Relaxed surfaces of K2AgNbS4 (Fddd)

Miller indices refer to the conventional cell with roughly a = 5.9 Å, b = 13.1 Å, c = 22.4 Å. A slab's termination, or an adsorbate's site, needn't be the most stable one. Unless it was free, the lattice is the bulk crystal's, which may come from another functional.

A (001) slab (2 Ag, 4 K, 2 Nb and 8 S atoms), relaxed in r2SCAN+rVV10:
16
Lattice="5.889 0 0 2.9445 6.5292 0 0 0 24.1985" pbc="T T F"
K 2.208 1.632 7.901
S 4.989 3.528 7.979
S 8.261 6.266 7.979
Nb 3.681 4.897 9.268
Ag 6.625 4.897 9.373
S 2.44 3.516 10.623
S 4.922 6.278 10.623
K 5.153 1.632 10.849
K 3.681 4.897 13.349
S 3.912 0.251 13.575
S 6.394 3.013 13.575
Ag 2.208 1.632 14.826
Nb 5.153 1.632 14.93
S 0.572 0.263 16.219
S 3.845 3.001 16.219
K 6.625 4.897 16.298

A (011) slab (4 Ag, 8 K, 4 Nb and 16 S atoms), relaxed in r2SCAN+rVV10 with the first 12 atoms held:
32
Lattice="5.889 0 0 0 12.944 0 0 0 25.2968" pbc="T T F"
S 0.532 3.312 10.345
S 2.412 9.784 10.345
S 3.884 1.021 11.683
S 4.949 7.493 11.683
K 3.681 4.438 11.879
K 5.153 10.91 11.879
K 0.736 1.804 13.418
K 2.208 8.276 13.418
S 0.94 5.221 13.614
S 2.005 11.693 13.614
S 3.477 2.931 14.952
S 5.357 9.403 14.952
S 3.829 2.033 7.991
K 5.37 5.084 7.998
S 5.004 8.505 7.991
K 3.464 11.556 7.998
S 2.473 6.108 9.283
S 0.471 12.58 9.283
Ag 2.18 1.455 9.839
Nb 5.124 1.499 9.8
Ag 0.764 7.927 9.839
Nb 3.709 7.971 9.8
Nb 2.18 4.743 15.497
Ag 5.125 4.788 15.458
Nb 0.765 11.215 15.497
Ag 3.709 11.26 15.458
S 5.418 0.134 16.013
S 3.416 6.606 16.013
K 2.425 1.158 17.299
S 0.885 4.209 17.306
K 0.519 7.63 17.299
S 2.06 10.681 17.306

A (012) slab (6 Ag, 12 K, 6 Nb and 24 S atoms), relaxed in r2SCAN+rVV10 with the first 20 atoms held:
48
Lattice="5.889 0 0 2.9445 17.1883 0 0 0 29.9729" pbc="T T F"
S 3.884 8.819 12.026
K 2.208 1.396 12.766
K 3.681 5.526 12.961
S 4.949 15.292 13.702
S 6.421 10.902 13.809
Ag 2.208 8.998 13.925
Nb 5.153 8.998 13.925
S 6.421 7.094 14.041
S 4.949 2.705 14.148
K 3.681 12.47 14.889
K 8.097 16.601 15.084
S 3.884 9.178 15.825
S 2.412 4.788 15.932
Ag 0.736 2.884 16.048
Nb 3.681 2.884 16.048
S 2.412 0.98 16.164
S 6.829 13.779 16.271
K 5.153 6.356 17.012
K 6.625 10.487 17.206
S 4.949 3.064 17.947
S 0.898 3.84 7.858
K 0.5 0.708 8.865
Nb 2.229 3.976 9.683
S 3.537 5.875 9.658
S 3.437 2.027 9.81
Ag 5.154 3.901 9.777
S 4.979 15.064 9.894
K 6.488 7.149 10.676
K 5.344 11.903 11.032
S 0.995 4.129 11.637
Nb 3.694 15.138 11.784
Ag 6.643 15.129 11.81
S 8.297 17.032 11.772
S 2.452 13.205 11.893
S 3.437 15.865 18.08
S 3.481 12.038 18.201
Ag 5.135 13.941 18.163
Nb 8.084 13.932 18.189
S 1.95 7.753 18.336
K 6.434 17.167 18.941
K 2.346 4.734 19.297
S 6.799 14.006 20.079
Ag 3.679 7.981 20.195
S 5.397 9.855 20.163
S 5.297 6.007 20.315
Nb 6.605 7.907 20.29
K 2.444 11.174 21.108
S 2.047 8.042 22.115

A (013) slab (8 Ag, 16 K, 8 Nb and 32 S atoms), relaxed in r2SCAN+rVV10 with the first 28 atoms held:
64
Lattice="5.889 0 0 0 22.5519 0 0 0 28.931" pbc="T T F"
S 0.532 7.289 12.375
S 5.357 18.565 12.375
K 3.681 1.849 12.554
K 2.208 13.125 12.554
Ag 2.208 5.44 12.848
Nb 5.153 5.44 12.848
Nb 0.736 16.716 12.848
Ag 3.681 16.716 12.848
K 3.681 9.032 13.141
K 2.208 20.308 13.141
S 0.532 3.592 13.32
S 5.357 14.868 13.32
S 0.94 10.577 14.252
S 4.949 21.853 14.252
S 3.884 5.974 14.679
S 2.005 17.25 14.679
S 2.412 1.684 15.611
S 3.477 12.96 15.611
K 0.736 7.52 15.79
K 5.153 18.796 15.79
Nb 2.208 11.111 16.083
Ag 5.153 11.111 16.083
Ag 0.736 22.387 16.083
Nb 3.681 22.387 16.083
K 5.153 3.427 16.377
K 0.736 14.702 16.377
S 3.477 9.263 16.556
S 2.412 20.539 16.556
S 4.956 10.558 7.856
S 0.933 21.834 7.856
S 3.569 1.606 9.254
S 2.32 12.882 9.254
K 5.309 7.715 9.426
K 0.58 18.991 9.426
Nb 3.626 11.022 9.625
Nb 2.263 22.298 9.625
Ag 0.702 10.971 9.732
Ag 5.188 22.247 9.732
K 0.628 3.062 10.003
K 5.261 14.338 10.003
S 2.415 9.127 10.106
S 3.474 20.403 10.106
S 3.891 4.977 10.976
S 1.998 16.253 10.976
S 1.023 0.247 11.517
S 4.866 11.523 11.517
S 1.922 5.028 17.414
S 3.967 16.304 17.414
S 4.942 0.298 17.955
S 0.947 11.574 17.955
S 5.36 7.425 18.825
S 0.529 18.701 18.825
K 2.316 2.213 18.928
K 3.573 13.489 18.928
Ag 3.646 5.581 19.199
Ag 2.243 16.857 19.199
Nb 0.682 5.529 19.306
Nb 5.207 16.805 19.306
K 2.364 8.836 19.505
K 3.525 20.112 19.505
S 5.265 3.67 19.677
S 0.624 14.946 19.677
S 2.011 5.994 21.075
S 3.878 17.27 21.075

A (001) slab (4 Ag, 8 K, 4 Nb and 16 S atoms), relaxed in r2SCAN+rVV10 with the first 16 atoms held:
32
Lattice="5.889 0 0 2.9445 6.5292 0 0 0 35.3751" pbc="T T F"
K 3.681 4.897 13.368
S 3.884 0.261 13.567
S 6.421 3.004 13.567
Ag 2.208 1.632 14.893
Nb 5.153 1.632 14.893
S 0.532 0.261 16.22
S 3.884 3.004 16.22
K 6.625 4.897 16.418
K 5.153 1.632 18.957
S 2.005 3.525 19.155
S 5.357 6.268 19.155
Ag 3.681 4.897 20.482
Nb 6.625 4.897 20.482
S 5.357 3.525 21.808
S 7.894 6.268 21.808
K 2.208 1.632 22.007
K 2.208 1.632 7.901
S 4.989 3.528 7.979
S 8.261 6.266 7.979
Nb 3.681 4.897 9.268
Ag 6.625 4.897 9.373
S 2.44 3.516 10.623
S 4.922 6.278 10.623
K 5.153 1.632 10.849
K 6.625 4.897 24.526
S 0.967 0.251 24.752
S 3.449 3.013 24.752
Ag 5.153 1.632 26.003
Nb 2.208 1.632 26.107
S 3.517 0.263 27.396
S 6.789 3.001 27.396
K 3.681 4.897 27.474
